Relaxed point defects in ZrAsRh (F-43m)

Each is one defect in a periodic cell, named by the atoms that it adds and removes. Nearby atoms may have rearranged, and its site needn't be the most stable one. Unless it was free, the lattice is the bulk crystal's, which may come from another functional.

One interstitial H atom (As16HRh16Zr16, atomic moments summing to 0.7 μB), relaxed in r2SCAN+rVV10:
49
Lattice="-6.0549 6.0549 -6.0549 6.0549 6.0549 -6.0549 -6.0549 -6.0549 -6.0549" pbc="T T T"
Zr -6.057 3.032 -15.122
As -3.03 3.037 -15.136
Rh -4.543 4.561 -13.637
As -6.067 3.035 -12.12
Zr -3.042 3.035 -12.126
As -0.025 3.036 -12.127
As -3.036 6.077 -12.122
Zr -0.012 6.075 -12.12
As 0.077 9.081 -12.025
Rh -7.578 -1.5 -10.603
Rh -1.517 -1.515 -10.588
Rh -4.554 1.52 -10.61
Rh -1.533 4.554 -10.622
Rh 1.527 7.558 -10.577
As 2.923 3.024 -9.182
Zr -9.096 0.021 -9.1
As -6.074 0.022 -9.086
Zr -3.044 0.008 -9.095
As -0.011 0.01 -9.093
As -3.045 3.036 -9.089
Zr -0.039 3.031 -9.111
Zr -6.069 3.071 -9.106
Zr -3.044 6.06 -9.098
As -0.013 6.06 -9.09
Rh -4.567 -1.497 -7.587
Rh -1.528 1.515 -7.586
Rh -7.58 1.566 -7.584
H -7.582 3.491 -7.583
Rh -4.538 4.54 -7.571
Rh 1.484 4.54 -7.597
Rh -1.53 7.568 -7.585
Zr -3.053 -3.024 -6.097
As -3.044 0.009 -6.061
Zr -0.013 0.009 -6.072
Zr -3.016 3.03 -6.055
As -0.011 3.037 -6.066
Zr 3.018 3.071 -6.062
Zr 6.022 6.033 -6.086
As -3.044 6.06 -6.063
Zr -0.013 6.061 -6.07
As 3.01 6.061 -6.061
Rh -4.583 -4.552 -4.592
Rh -1.539 -1.515 -4.58
Rh 1.499 1.523 -4.562
Zr -3.025 -0.021 -3.028
As -0.01 0.005 -3.038
Zr -0.016 3.035 -3.041
As 3.01 3.034 -3.035
Rh -1.529 1.516 -1.53
